Relaxed structures: AlAs0.125P0.875/GaAs on GaAs(001)

Each layer is strained to the substrate's lattice, and an alloy is one quasirandom cell.

A superlattice of the two layers (Al24As28Ga24P20), relaxed in r2SCAN:
96
Lattice="7.9917 0 0 0 7.9917 0 0 0 32.9093" pbc="T T T"
Al 4.041 0 0.645
Al 7.947 7.981 0.628
Al 3.999 3.997 0.682
Al 7.988 4.007 0.665
P 1.989 4.006 1.993
P 6.003 4.005 1.997
As 1.99 7.983 1.991
P 6.003 7.983 2
Al 1.954 2.04 3.333
Al 6.037 2.001 3.302
Al 5.998 5.99 3.339
Al 1.994 5.953 3.37
As 4.003 2.004 4.671
P 7.984 2.005 4.678
P 4.003 5.987 4.672
P 7.985 5.987 4.676
Al 4.001 4.037 6.033
Al 7.986 3.999 6.002
Al 0 7.989 5.993
Al 3.995 7.95 6.023
P 1.991 4.002 7.329
P 6.001 4.002 7.327
P 1.991 7.985 7.327
P 6 7.985 7.326
Al 1.999 1.997 8.641
Al 5.993 2.004 8.632
Al 5.999 5.988 8.641
Al 1.992 5.994 8.651
P 4.003 2.005 9.955
P 7.985 2.005 9.954
P 4.003 5.987 9.957
P 7.985 5.987 9.954
Al 7.951 7.986 11.249
Al 4.038 0.001 11.26
Al 4 3.995 11.29
Al 7.988 4.003 11.28
P 1.991 4.004 12.604
P 6.001 4.003 12.607
As 1.992 7.984 12.612
P 6.002 7.984 12.611
Al 1.951 2.042 13.945
Al 6.039 2.001 13.909
Al 5.997 5.989 13.945
Al 1.996 5.95 13.981
As 4.004 2.006 15.275
P 7.982 2.007 15.281
P 4.005 5.984 15.275
P 7.984 5.984 15.276
Ga 4.006 4.038 16.646
Ga 7.981 4 16.614
Ga 3.996 7.949 16.63
Ga 0 7.988 16.596
As 1.99 4.005 18.03
As 6.002 4.005 18.05
As 1.99 7.982 18.026
As 6.002 7.982 18.029
Ga 1.997 1.997 19.431
Ga 5.995 1.994 19.437
Ga 1.988 5.994 19.449
Ga 6.004 5.998 19.456
As 3.994 1.996 20.848
As 0.002 1.996 20.851
As 0.002 5.995 20.871
As 3.994 5.996 20.852
Ga 0.001 0.004 22.272
Ga 3.995 0.001 22.265
Ga 0 3.992 22.27
Ga 3.996 3.995 22.263
As 1.999 0.002 23.679
As 5.992 0.002 23.679
As 1.999 3.994 23.679
As 5.992 3.994 23.679
Ga 1.999 1.997 25.091
Ga 5.993 1.998 25.093
Ga 1.998 5.995 25.089
Ga 5.993 5.994 25.091
As 0.001 1.996 26.504
As 3.994 1.996 26.503
As 0.001 5.995 26.503
As 3.994 5.995 26.503
Ga 0 0 27.92
Ga 3.995 0.001 27.918
Ga 0.003 3.996 27.913
Ga 3.992 3.995 27.911
As 1.999 0.002 29.334
As 5.992 0.002 29.331
As 1.999 3.995 29.331
As 5.992 3.994 29.312
Ga 5.993 2.008 30.735
Ga 2.002 5.994 30.744
Ga 5.989 5.983 30.728
Ga 1.998 1.998 30.75
As 7.983 5.984 32.139
As 4.004 2.008 32.163
As 7.983 2.008 32.159
As 4.004 5.984 32.16
